Monoclinic Y5Sc3O4 from first principles

This crystal was modelled from Sc2O (I41/amd; itself a constructed crystal) by replacing 62.5% of the Sc by Y in an ordered pattern.

Method
The geometry is from r2SCAN (our DFT code, 500 eV cutoff) under symmetry constraints. Values from the hybrid HSE06 (our DFT code) and PBEsol (our DFT code) follow a separate relaxation.

Computing times, on virtual CPUs of a shared AMD EPYC server
Method | k-points | One run
r2SCAN (our DFT code) | 6×6×5 | 2.5 min on 1 CPU
PBEsol (our DFT code) | 6×6×5 | 95 s on 1 CPU
MS-PBEl (VASP) | 6×6×5 | not given
r2SCAN+D3(BJ)-ATM (our DFT code) | 6×6×5 | 1.7 min on 1 CPU
HSE06 (our DFT code) | 6×6×5 | 2 min on 6 CPUs
HSE12 (our DFT code) | 6×6×5 | 2.2 min on 6 CPUs
One run is the wall time to compute the 12-atom cell from scratch, at fixed geometry with those k-points, plus any analysis of its bands, orbitals and charges, which differs between methods.

HSE06 tends to make a metal's bands too wide and its moments too large, so a GGA is often nearer to measurement. The density of states is a broadened average over interpolated bands, and can be 20% or more from the value at the Fermi level itself.

Structure
The crystal is monoclinic, C2 (No. 5), with a = 6.540 Å, b = 10.386 Å, c = 6.539 Å, β = 91.8°. Its sites are O 4c (0.265, 0.2519, 0.237), 2a (0, 0.5047, 0), 2b (0, 0.9941, 1/2); Y 2b (0, 0.2288, 1/2), 4c (0.257, 0.0171, 0.254), 2a (0, 0.2682, 0), 2b (0, 0.7672, 1/2); Sc 2a (0, 0.7319, 0), 4c (0.259, 0.4837, 0.243).

Properties
Formation energy (eV/atom): r2SCAN gives −2.060, HSE06 gives −1.950, PBEsol gives −1.982
Volume per atom (Å³): r2SCAN gives 18.50, HSE06 gives 18.45, PBEsol gives 17.87
Bulk modulus (GPa): PBEsol gives 98
Density of states within 0.4 eV of E_F (states/eV per atom): r2SCAN gives 0.61, HSE06 gives 0.41, PBEsol gives 0.72
Shear modulus (GPa): PBEsol gives 56
Debye temperature from elasticity (K): PBEsol gives 424

It has no band gap in r2SCAN, and the states at the Fermi level are mainly Y d and Sc d. It has none in HSE06 or HSE12 either.

Stability
At 0 K, r2SCAN finds no imaginary vibration at the zone centre. Its r2SCAN energy of mixing from Sc2O and Y2O in the I41/amd structure is +47 meV/atom.